Relaxed structures from a DFT study of gaseous HfF4(C2H4); name: (ethylene)tetrafluorohafnium

They can include metastable forms and fragments. An ion may have rearranged or come apart. Learned potentials proposed many of the starting structures.

The neutral form of HfF4(C2H4) (2 C, 4 F, 4 H and 1 Hf atoms, singlet), relaxed in ωB97X-D3(BJ):
11
pbc="F F F"
Hf 1.29 0.02 -0.756
F 2.99 0.042 -1.612
F 0.586 -1.658 -1.365
F 0.47 1.584 -1.503
F 1.807 0.125 1.091
C -1.223 0.644 0.638
C -1.15 -0.683 0.731
H -1.84 1.131 -0.108
H -0.68 1.288 1.325
H -1.705 -1.332 0.063
H -0.545 -1.161 1.496

The cation of HfF4(C2H4) (2 C, 4 F, 4 H and 1 Hf atoms, charge +1, doublet), relaxed in ωB97X-D3(BJ):
11
pbc="F F F"
Hf 1.364 -0.113 1.947
F 3.035 -0.475 1.158
F 1.351 1.541 2.847
F 0.783 -1.528 3.047
F 0.068 0.021 0.445
C -1.489 0.074 -0.986
C -0.671 0.11 -2.132
H -1.876 -0.869 -0.615
H -1.872 0.991 -0.553
H -0.342 -0.81 -2.606
H -0.351 1.058 -2.552

The anion of HfF4(C2H4) (2 C, 4 F, 4 H and 1 Hf atoms, charge -1, doublet), relaxed in ωB97X-D3(BJ):
11
pbc="F F F"
Hf 0.949 -0.228 -0.64
F 2.322 1.109 -1.093
F 1.345 -2.009 -1.382
F -0.191 0.276 -2.192
F 1.808 -0.652 1.104
C -0.732 0.906 0.697
C -1.151 -0.452 0.574
H -1.189 1.67 0.073
H -0.256 1.242 1.613
H -1.919 -0.718 -0.146
H -0.985 -1.145 1.394

The neutral form of HfF3(C2H4) (2 C, 3 F, 4 H and 1 Hf atoms, doublet), relaxed in ωB97X-D3(BJ):
10
pbc="F F F"
Hf -0.811 -0.845 0.392
F -1.817 -1.429 -1.128
F -1.813 -0.062 1.822
F 0.02 -2.423 1.111
C 0.134 1.142 -0.547
C 1.173 0.278 -0.109
H -0.175 1.985 0.066
H -0.137 1.185 -1.598
H 1.696 0.484 0.823
H 1.73 -0.315 -0.832

The cation of HfF3(C2H4) (2 C, 3 F, 4 H and 1 Hf atoms, charge +1, singlet), relaxed in ωB97X-D3(BJ):
10
pbc="F F F"
Hf -1.149 -0.824 -0.033
F -2.21 -0.52 -1.542
F -1.971 -0.383 1.586
F -0.315 -2.497 -0.007
C 0.586 0.933 -0.528
C 1.251 0.434 0.533
H -0.082 1.79 -0.422
H 0.814 0.602 -1.544
H 1.089 0.824 1.537
H 1.986 -0.361 0.42

The anion of HfF3(C2H4) (2 C, 3 F, 4 H and 1 Hf atoms, charge -1, singlet), relaxed in ωB97X-D3(BJ):
10
pbc="F F F"
Hf -0.284 -0.73 0.887
F -1.003 0.261 2.428
F 1.222 -1.674 1.825
F -1.245 -2.317 0.232
C 0.896 0.409 -0.575
C -0.604 0.721 -0.783
H 1.512 1.257 -0.262
H 1.384 -0.103 -1.409
H -0.878 1.762 -0.589
H -1.001 0.413 -1.754
